Relaxed structures: Na(110) on NbC(001) (rock salt structure)

The metal film is strained to fit the substrate, and the learned potential PET-MAD placed it. DFT then relaxed the substrate's upper half and the film's two nearest planes, with the rest of the film rigid.

The strained film alone (40 Na atoms), relaxed in r2SCAN+rVV10:
40
Lattice="3.1645 6.3291 0 -15.8226 6.3291 0 0 0 29.4488" pbc="T T F"
Na -11.541 4.617 14.832
Na -10.191 7.861 14.84
Na -13.801 8.067 14.846
Na -11.996 11.159 14.85
Na -1.652 1.737 14.933
Na -7.899 4.584 14.938
Na -6.363 7.775 14.941
Na -4.105 4.742 14.957
Na -0.038 4.879 14.95
Na -2.321 7.851 14.965
Na -1.965 5.029 17.94
Na 2.156 5.661 17.915
Na -12.692 6.304 17.861
Na -8.577 6.9 17.913
Na -4.45 7.55 17.941
Na -11.109 9.466 17.95
Na -3.522 1.863 17.975
Na 0.552 2.504 17.972
Na -6.043 4.383 17.981
Na -6.98 10.06 17.968
Na -1.459 2.164 20.93
Na -8.104 4.062 20.93
Na -3.99 4.695 20.93
Na 0.124 5.328 20.93
Na -14.75 5.961 20.93
Na -10.636 6.594 20.93
Na -6.522 7.227 20.93
Na -2.408 7.86 20.93
Na -13.167 9.126 20.93
Na -9.053 9.759 20.93
Na -3.516 1.847 23.907
Na 0.598 2.48 23.907
Na -6.047 4.379 23.907
Na -1.933 5.012 23.907
Na 2.181 5.645 23.907
Na -12.693 6.278 23.907
Na -8.579 6.91 23.907
Na -4.465 7.543 23.907
Na -11.11 9.442 23.907
Na -6.996 10.075 23.907

The substrate's slab alone (48 C and 48 Nb atoms), relaxed in r2SCAN+rVV10:
96
Lattice="3.1645 6.3291 0 -15.8226 6.3291 0 0 0 29.4488" pbc="T T F"
C -6.33 3.163 5.5
C -3.165 3.163 5.5
C -0.001 3.163 5.5
C -12.659 6.328 5.5
C -9.494 6.328 5.5
C -6.33 6.328 5.5
C -3.165 6.328 5.5
C -0.001 6.328 5.5
C 3.164 6.328 5.5
C -12.659 9.492 5.5
C -9.494 9.492 5.5
C -6.33 9.492 5.5
Nb -1.583 1.582 5.676
Nb -11.076 4.746 5.676
Nb -7.912 4.746 5.676
Nb -4.747 4.746 5.676
Nb -1.583 4.746 5.676
Nb 1.582 4.746 5.676
Nb -14.241 7.911 5.676
Nb -11.076 7.911 5.676
Nb -7.912 7.911 5.676
Nb -4.747 7.911 5.676
Nb -1.583 7.911 5.676
Nb -11.076 11.075 5.676
Nb 0 0 7.774
C -1.582 1.582 7.774
Nb -6.329 3.164 7.774
Nb -3.165 3.165 7.774
Nb 0 3.164 7.774
C -11.076 4.747 7.774
C -7.911 4.747 7.774
C -4.747 4.747 7.774
C -1.582 4.747 7.774
C 1.582 4.747 7.774
Nb -12.658 6.329 7.774
Nb -9.494 6.329 7.774
Nb -6.329 6.329 7.774
Nb -3.165 6.329 7.774
Nb 0 6.329 7.774
C -14.24 7.911 7.774
C -11.076 7.911 7.774
C -7.911 7.911 7.774
C -4.747 7.911 7.774
C -1.582 7.911 7.774
Nb -12.658 9.494 7.774
Nb -9.494 9.494 7.774
Nb -6.329 9.494 7.774
C -11.076 11.076 7.774
Nb -1.583 1.581 9.942
Nb -11.077 4.745 9.942
Nb -7.912 4.745 9.942
Nb -4.748 4.745 9.942
Nb -1.583 4.745 9.942
Nb 1.581 4.745 9.942
Nb -14.242 7.91 9.942
Nb -11.077 7.91 9.942
Nb -7.912 7.91 9.942
Nb -4.748 7.91 9.942
Nb -1.583 7.91 9.942
Nb -11.077 11.074 9.942
C -6.33 3.163 10.056
C -3.166 3.163 10.056
C -0.001 3.163 10.056
C -12.659 6.328 10.056
C -9.495 6.328 10.056
C -6.33 6.328 10.056
C -3.165 6.328 10.056
C -0.001 6.328 10.056
C 3.164 6.328 10.056
C -12.659 9.492 10.056
C -9.495 9.492 10.056
C -6.33 9.492 10.056
Nb -6.33 3.163 12.107
Nb -3.166 3.163 12.107
Nb -0.001 3.163 12.107
Nb -12.659 6.328 12.107
Nb -9.495 6.328 12.107
Nb -6.33 6.328 12.107
Nb -3.166 6.328 12.107
Nb -0.001 6.328 12.107
Nb 3.163 6.328 12.107
Nb -12.659 9.492 12.107
Nb -9.495 9.492 12.107
Nb -6.33 9.492 12.107
C -1.583 1.581 12.275
C -11.077 4.745 12.275
C -7.912 4.745 12.275
C -4.748 4.745 12.275
C -1.583 4.745 12.275
C 1.581 4.745 12.275
C -14.241 7.91 12.275
C -11.077 7.91 12.275
C -7.912 7.91 12.275
C -4.748 7.91 12.275
C -1.583 7.91 12.275
C -11.077 11.075 12.275

The strained film alone (40 Na atoms), relaxed in r2SCAN+rVV10:
40
Lattice="3.1645 6.3291 0 -15.8226 6.3291 0 0 0 29.4488" pbc="T T F"
Na -1.457 2.158 14.508
Na -8.103 4.057 14.508
Na -3.989 4.69 14.508
Na 0.125 5.323 14.508
Na -14.748 5.956 14.508
Na -10.635 6.589 14.508
Na -6.521 7.221 14.508
Na -2.407 7.854 14.508
Na -13.166 9.12 14.508
Na -9.052 9.753 14.508
Na -3.514 1.842 17.485
Na 0.6 2.475 17.485
Na -6.046 4.373 17.485
Na -1.932 5.006 17.485
Na 2.182 5.639 17.485
Na -12.691 6.272 17.485
Na -8.578 6.905 17.485
Na -4.464 7.538 17.485
Na -11.109 9.437 17.485
Na -6.995 10.069 17.485
Na -1.457 2.158 20.461
Na -8.103 4.057 20.461
Na -3.989 4.69 20.461
Na 0.125 5.323 20.461
Na -14.748 5.956 20.461
Na -10.635 6.589 20.461
Na -6.521 7.221 20.461
Na -2.407 7.854 20.461
Na -13.166 9.12 20.461
Na -9.052 9.753 20.461
Na -3.514 1.842 23.438
Na 0.6 2.475 23.438
Na -6.046 4.373 23.438
Na -1.932 5.006 23.438
Na 2.182 5.639 23.438
Na -12.691 6.272 23.438
Na -8.578 6.905 23.438
Na -4.464 7.538 23.438
Na -11.109 9.437 23.438
Na -6.995 10.069 23.438
